Relaxed structures: P42/nmc HfO2(100) on F-43m SiC(110)

3 cells of HfO2(100) on 4 of SiC(110), with [011] along [1-10]; the film is strained by −0.3% and −2.5% in the plane and +0.9% along its normal. The learned potential PET-MAD placed the film on the substrate, for up to three pairs of terminations. DFT then relaxed up to 6 Å on each side of the interface, with the rest of the substrate held and the rest of the film rigid, and the same atoms of each slab alone.

The interface (48 C, 33 Hf, 66 O and 48 Si atoms), relaxed in r2SCAN+rVV10:
195
Lattice="6.1523 0 0 0 8.7007 0 0 0 50.4" pbc="T T F"
C 3.074 1.129 6.662
C 6.15 1.129 6.662
C 3.074 5.479 6.662
C 6.15 5.479 6.662
Si 1.534 1.952 6.899
Si 4.611 1.952 6.899
Si 1.534 6.303 6.899
Si 4.611 6.303 6.899
Si 3.075 0.003 8.131
Si 6.151 0.003 8.131
Si 3.075 4.353 8.131
Si 6.151 4.353 8.131
C 1.536 3.291 8.169
C 4.612 3.291 8.169
C 1.536 7.641 8.169
C 4.612 7.641 8.169
C 3.075 1.085 9.713
C 6.151 1.085 9.713
Si 1.537 2.173 9.739
Si 4.613 2.173 9.739
C 3.075 5.435 9.713
C 6.151 5.435 9.713
Si 1.537 6.523 9.739
Si 4.613 6.523 9.739
Si 3.075 0.003 11.254
Si 6.151 0.003 11.254
C 1.536 3.267 11.258
C 4.613 3.267 11.258
Si 3.075 4.353 11.254
Si 6.151 4.353 11.254
C 1.536 7.617 11.258
C 4.613 7.617 11.258
C 0 1.088 12.792
C 3.076 1.088 12.792
Si 1.538 2.175 12.792
Si 4.614 2.175 12.792
C 0 5.438 12.792
C 3.076 5.438 12.792
Si 1.538 6.526 12.792
Si 4.614 6.526 12.792
Si 0 0 14.33
Si 3.076 0 14.33
C 1.538 3.263 14.33
C 4.614 3.263 14.33
Si 0 4.35 14.33
Si 3.076 4.35 14.33
C 1.538 7.613 14.33
C 4.614 7.613 14.33
C 0 1.088 15.868
C 3.076 1.088 15.868
Si 1.538 2.175 15.868
Si 4.614 2.175 15.868
C 0 5.438 15.868
C 3.076 5.438 15.868
Si 1.538 6.526 15.868
Si 4.614 6.526 15.868
Si 0 0 17.406
Si 3.076 0 17.406
C 1.538 3.263 17.406
C 4.614 3.263 17.406
Si 0 4.35 17.406
Si 3.076 4.35 17.406
C 1.538 7.613 17.406
C 4.614 7.613 17.406
C 6.151 1.095 18.93
Si 1.536 2.183 18.944
Si 4.611 2.175 18.947
C 3.078 5.447 18.93
Si 1.53 6.521 18.942
C 3.073 1.081 18.956
C 6.146 5.43 18.974
Si 4.618 6.528 18.957
Si 3.088 4.362 20.446
Si 6.145 0.01 20.452
C 4.602 3.248 20.495
C 1.545 3.28 20.475
Si 6.138 4.339 20.534
C 1.515 7.6 20.479
C 4.629 7.606 20.505
Si 3.072 8.672 20.491
C 3.097 5.526 21.949
C 0.01 1.124 21.962
C 3.041 1.051 22.032
Si 1.559 2.172 22.004
Si 1.516 6.499 22.015
Si 4.568 2.147 22.052
Si 4.643 6.583 22.127
C 6.138 5.397 22.175
Si 3.041 4.361 23.304
Si 0.098 8.692 23.397
C 1.627 3.213 23.504
Si 3.013 8.636 23.538
C 4.483 3.235 23.562
Si 6.137 4.027 23.633
C 1.534 7.534 23.55
C 4.633 7.784 23.601
O 0.307 0.858 24.801
O 2.867 5.081 24.911
O 2.946 0.732 25.126
O 0.113 4.498 25.303
Hf 1.163 6.246 25.353
Hf 3.046 2.982 25.462
Hf 4.904 0.141 25.714
O 5.592 6.979 26.15
O 4.638 2.135 26.315
O 1.762 2.454 27.048
O 1.984 6.817 27.098
Hf 6.009 3.216 27.23
O 3.718 4.16 27.264
Hf 2.033 0.406 27.484
O 0.016 0.649 27.473
Hf 4.285 6.173 27.497
O 3.903 8.267 27.54
O 6.002 5.131 27.82
O 3.185 1.332 29.078
O 5.346 2.661 29.114
Hf 5.107 0.418 29.183
Hf 3.157 3.399 29.176
O 3.268 5.662 29.23
Hf 1.096 6.145 29.184
O 5.359 7.06 29.214
O 1.401 8.33 29.226
O 1.334 4.081 29.348
Hf 2.112 0.383 31.003
O 6.03 0.974 31.003
O 1.934 2.431 31.005
Hf 0.062 3.284 31.003
O 3.979 3.874 31.003
O 6.035 5.332 31.005
Hf 4.163 6.184 31.003
O 1.929 6.775 31.003
O 3.985 8.232 31.005
Hf 5.193 0.391 32.802
O 3.32 1.242 32.803
O 5.378 2.696 32.802
Hf 3.142 3.291 32.802
O 1.27 4.142 32.803
O 3.327 5.597 32.802
Hf 1.091 6.191 32.802
O 5.371 7.042 32.803
O 1.276 8.497 32.802
Hf 2.112 0.383 34.6
O 6.03 0.974 34.6
O 1.934 2.431 34.602
Hf 0.062 3.284 34.6
O 3.979 3.874 34.6
O 6.035 5.332 34.602
Hf 4.163 6.184 34.6
O 1.929 6.775 34.6
O 3.985 8.232 34.602
Hf 5.193 0.391 36.399
O 3.32 1.242 36.401
O 5.378 2.696 36.4
Hf 3.142 3.291 36.399
O 1.27 4.142 36.401
O 3.327 5.597 36.4
Hf 1.091 6.191 36.399
O 5.371 7.042 36.401
O 1.276 8.497 36.4
Hf 2.112 0.383 38.198
O 6.03 0.974 38.198
O 1.934 2.431 38.2
Hf 0.062 3.284 38.198
O 3.979 3.874 38.198
O 6.035 5.332 38.2
Hf 4.163 6.184 38.198
O 1.929 6.775 38.198
O 3.985 8.232 38.2
Hf 5.155 0.361 39.901
O 3.337 1.249 39.908
Hf 3.104 3.261 39.901
O 1.287 4.149 39.908
Hf 1.053 6.161 39.901
O 5.388 7.05 39.908
O 5.394 2.697 40.045
O 3.344 5.597 40.045
O 1.293 8.497 40.045
O 5.862 0.855 41.823
O 1.744 2.294 41.849
O 3.812 3.755 41.823
O 5.845 5.194 41.849
O 1.761 6.655 41.823
O 3.794 8.095 41.849
Hf 1.815 0.17 42.08
Hf 5.917 3.07 42.08
Hf 3.866 5.971 42.08
Hf 4.857 0.146 43.405
Hf 2.806 3.046 43.405
Hf 0.755 5.946 43.405
O 2.908 0.944 43.729
O 4.875 2.333 43.663
O 0.858 3.844 43.729
O 2.824 5.233 43.663
O 4.959 6.744 43.729
O 0.773 8.134 43.663

The strained slab of P42/nmc HfO2(100) alone (33 Hf and 66 O atoms), relaxed in r2SCAN+rVV10:
99
Lattice="6.1523 0 0 0 8.7007 0 0 0 32" pbc="T T F"
O 2.888 0.96 6.892
O 4.857 2.352 6.946
O 0.838 3.861 6.892
O 2.805 5.252 6.946
O 4.939 6.761 6.892
O 0.755 8.153 6.947
Hf 4.841 0.166 7.206
Hf 2.79 3.066 7.206
Hf 0.739 5.967 7.206
Hf 1.801 0.192 8.53
Hf 5.902 3.092 8.53
Hf 3.852 5.992 8.53
O 5.852 0.881 8.777
O 1.732 2.319 8.767
O 3.801 3.781 8.777
O 5.834 5.219 8.768
O 1.75 6.681 8.777
O 3.783 8.119 8.767
O 5.365 2.712 10.559
O 3.315 5.612 10.559
O 1.264 8.512 10.559
Hf 5.133 0.375 10.693
O 3.312 1.262 10.689
Hf 3.082 3.275 10.693
O 1.262 4.162 10.689
Hf 1.031 6.175 10.693
O 5.363 7.063 10.689
Hf 2.092 0.4 12.401
O 6.01 0.991 12.401
O 1.913 2.448 12.403
Hf 0.041 3.301 12.401
O 3.959 3.891 12.401
O 6.015 5.348 12.403
Hf 4.143 6.201 12.401
O 1.908 6.792 12.401
O 3.964 8.249 12.403
Hf 5.172 0.408 14.2
O 3.3 1.259 14.202
O 5.357 2.713 14.2
Hf 3.122 3.308 14.2
O 1.249 4.159 14.202
O 3.306 5.614 14.2
Hf 1.071 6.208 14.2
O 5.351 7.059 14.202
O 1.256 8.514 14.2
Hf 2.092 0.4 15.999
O 6.01 0.991 15.999
O 1.913 2.448 16
Hf 0.041 3.301 15.999
O 3.959 3.891 15.999
O 6.015 5.348 16
Hf 4.143 6.201 15.999
O 1.908 6.792 15.999
O 3.964 8.249 16
Hf 5.172 0.408 17.798
O 3.3 1.259 17.799
O 5.357 2.713 17.798
Hf 3.122 3.308 17.798
O 1.249 4.159 17.799
O 3.306 5.614 17.798
Hf 1.071 6.208 17.798
O 5.351 7.059 17.799
O 1.256 8.514 17.798
Hf 2.092 0.4 19.596
O 6.01 0.991 19.596
O 1.913 2.448 19.598
Hf 0.041 3.301 19.596
O 3.959 3.891 19.596
O 6.015 5.348 19.598
Hf 4.143 6.201 19.596
O 1.908 6.792 19.596
O 3.964 8.249 19.598
Hf 5.134 0.378 21.299
O 3.317 1.266 21.307
Hf 3.084 3.278 21.299
O 1.266 4.166 21.307
Hf 1.033 6.178 21.299
O 5.368 7.067 21.307
O 5.374 2.714 21.444
O 3.323 5.614 21.444
O 1.272 8.514 21.444
O 5.842 0.872 23.221
O 1.723 2.311 23.248
O 3.791 3.772 23.221
O 5.825 5.212 23.248
O 1.74 6.672 23.221
O 3.774 8.112 23.248
Hf 1.794 0.187 23.478
Hf 5.896 3.087 23.478
Hf 3.845 5.988 23.478
Hf 4.837 0.163 24.804
Hf 2.786 3.063 24.804
Hf 0.735 5.963 24.804
O 2.888 0.961 25.127
O 4.854 2.35 25.061
O 0.837 3.861 25.127
O 2.804 5.25 25.061
O 4.939 6.761 25.127
O 0.753 8.151 25.061
